Relaxed surfaces of CdAgAlTe3 (C2221)

Miller indices refer to the conventional cell with roughly a = 18.9 Å, b = 6.4 Å, c = 6.4 Å. A slab's termination, or an adsorbate's site, needn't be the most stable one. Unless it was free, the lattice is the bulk crystal's, which may come from another functional.

A (100) slab (4 Ag, 4 Al, 4 Cd and 12 Te atoms), relaxed in r2SCAN:
24
Lattice="6.3685 0 0 0 6.4918 0 0 0 32.8612" pbc="T T F"
Te 1.174 1.735 8.691
Te 5.194 4.757 8.691
Cd 3.184 0 8.842
Ag 3.184 3.246 10.046
Al 0 0 10.299
Te 4.725 1.504 11.753
Te 1.643 4.988 11.753
Ag 0 3.246 13.237
Al 3.184 0 13.276
Te 1.691 1.589 14.749
Te 4.677 4.903 14.749
Cd 0 0 16.359
Cd 3.184 3.246 16.503
Te 4.876 1.657 18.112
Te 1.493 4.835 18.112
Ag 3.184 0 19.624
Al 0 3.246 19.585
Te 1.541 1.742 21.108
Te 4.828 4.75 21.108
Al 3.184 3.246 22.563
Ag 0 0 22.816
Cd 0 3.246 24.019
Te 4.358 1.511 24.17
Te 2.01 4.981 24.17

A (310) slab (6 Ag, 6 Al, 6 Cd and 18 Te atoms), relaxed in r2SCAN:
36
Lattice="6.3685 0 0 0 13.4894 0 0 0 25.7975" pbc="T T F"
Te 1.695 10.118 6.78
Te 1.749 0.858 7.157
Te 1.298 5.474 7.23
Ag 2.611 7.809 7.946
Al 2.812 12.09 7.856
Cd 2.818 3.326 8.051
Ag 0.424 9.724 9.202
Cd 0.016 0.832 9.403
Al 0.078 5.485 9.51
Te 4.828 11.96 9.465
Te 4.866 7.611 9.584
Te 4.998 3.264 9.746
Te 1.657 5.419 11.658
Al 3.3 7.511 11.716
Te 1.807 9.686 11.655
Te 1.529 0.809 11.854
Ag 3.175 3.062 11.889
Cd 3.309 12.096 11.894
Ag 6.36 5.172 13.909
Te 4.713 7.425 13.943
Cd 0.125 9.628 13.904
Al 0.116 0.723 14.081
Te 4.842 2.814 14.139
Te 4.991 12.037 14.143
Te 1.814 4.97 16.051
Te 1.682 0.623 16.213
Al 3.263 2.749 16.287
Te 1.643 9.763 16.333
Cd 3.2 7.402 16.395
Ag 3.608 11.999 16.595
Cd 6.002 4.908 17.746
Ag 5.795 0.425 17.852
Al 5.997 9.634 17.942
Te 4.482 2.76 18.568
Te 4.933 7.376 18.641
Te 4.879 11.606 19.017

A (011) slab (10 Ag, 10 Al, 10 Cd and 30 Te atoms), relaxed in r2SCAN:
60
Lattice="9.094 0 0 0 18.6701 0 0 0 23.7206" pbc="T T F"
Te 8.895 2.995 6.731
Te 4.58 9.416 6.728
Te 4.23 15.625 7.072
Te 9.08 15.733 7.192
Te 8.86 9.232 7.404
Te 4.416 2.94 7.464
Cd 1.925 4.208 7.912
Cd 6.849 4.307 7.948
Al 6.572 10.362 7.941
Ag 6.596 16.737 7.925
Ag 2.329 10.333 7.958
Al 2.169 16.814 7.989
Ag 8.853 1.935 9.283
Ag 4.422 8.328 9.262
Te 2.12 6.491 9.512
Te 6.612 12.422 9.499
Cd 8.925 14.102 9.48
Cd 4.37 14.179 9.487
Te 2.09 0.174 9.589
Al 8.966 7.865 9.632
Te 6.602 0.153 9.716
Al 4.37 1.558 9.672
Te 6.7 6.499 9.656
Te 2.126 12.435 9.714
Te 4.271 3.096 11.85
Te 8.986 9.388 11.831
Te 8.74 15.729 11.834
Te 8.934 3.096 11.871
Cd 6.603 4.723 11.86
Cd 2.056 4.901 11.86
Te 4.22 9.388 11.89
Al 2.056 10.941 11.86
Ag 6.603 10.901 11.86
Te 4.465 15.729 11.886
Ag 2.056 17.183 11.86
Al 6.603 17.291 11.86
Te 6.604 0.153 14.005
Al 8.835 1.558 14.048
Te 1.985 12.435 14.007
Te 2.021 0.174 14.131
Te 6.505 6.499 14.065
Al 4.239 7.865 14.089
Te 1.992 6.491 14.209
Te 6.593 12.422 14.222
Cd 4.28 14.102 14.241
Cd 8.836 14.179 14.233
Ag 4.352 1.935 14.437
Ag 8.783 8.328 14.459
Al 1.943 16.814 15.732
Cd 2.186 4.208 15.808
Cd 6.356 4.307 15.773
Ag 1.782 10.333 15.763
Al 6.634 10.362 15.78
Ag 6.609 16.737 15.795
Te 8.789 2.94 16.256
Te 4.345 9.232 16.316
Te 4.126 15.733 16.529
Te 8.975 15.625 16.649
Te 4.31 2.995 16.989
Te 8.626 9.416 16.993

A (510) slab (8 Ag, 8 Al, 8 Cd and 24 Te atoms), relaxed in r2SCAN:
48
Lattice="6.3685 0 0 0 18.7226 0 0 0 28.7844" pbc="T T F"
Te 1.132 4.628 7.673
Te 1.694 9.157 8.288
Cd 3.117 3.185 8.731
Ag 2.574 6.638 8.934
Te 5.17 1.606 9.373
Te 1.759 13.171 9.631
Al 2.821 10.821 9.786
Al 6.335 3.896 9.907
Te 4.828 6.021 10.471
Ag 0.404 8.194 10.539
Te 1.351 17.62 10.808
Cd 2.862 15.336 11.082
Ag 3.22 0.917 11.327
Te 4.831 10.295 11.318
Cd 0.036 12.602 11.818
Te 1.691 3.35 11.882
Al 3.257 5.405 12.501
Te 5.041 14.895 12.715
Te 1.76 7.531 12.923
Al 0.145 17.112 13.054
Te 4.795 0.316 13.619
Cd 3.275 9.818 13.676
Ag 0.025 2.576 14.042
Te 1.549 11.999 14.188
Te 4.733 4.777 14.596
Ag 3.209 14.201 14.743
Cd 0.091 6.959 15.108
Te 1.61 16.46 15.166
Al 3.329 18.387 15.731
Te 4.944 9.246 15.862
Te 1.857 1.882 16.07
Al 0.072 11.372 16.283
Te 4.875 13.427 16.902
Cd 3.22 4.174 16.966
Te 1.647 6.482 17.467
Ag 0.036 15.86 17.458
Cd 6.047 1.441 17.702
Te 4.535 17.88 17.976
Ag 3.588 8.583 18.245
Te 1.643 10.756 18.313
Al 3.151 12.881 18.878
Al 6.005 5.956 18.998
Te 4.944 3.606 19.154
Te 1.986 15.171 19.412
Ag 5.758 10.139 19.85
Cd 6.301 13.592 20.053
Te 4.879 7.62 20.497
Te 4.316 12.148 21.112
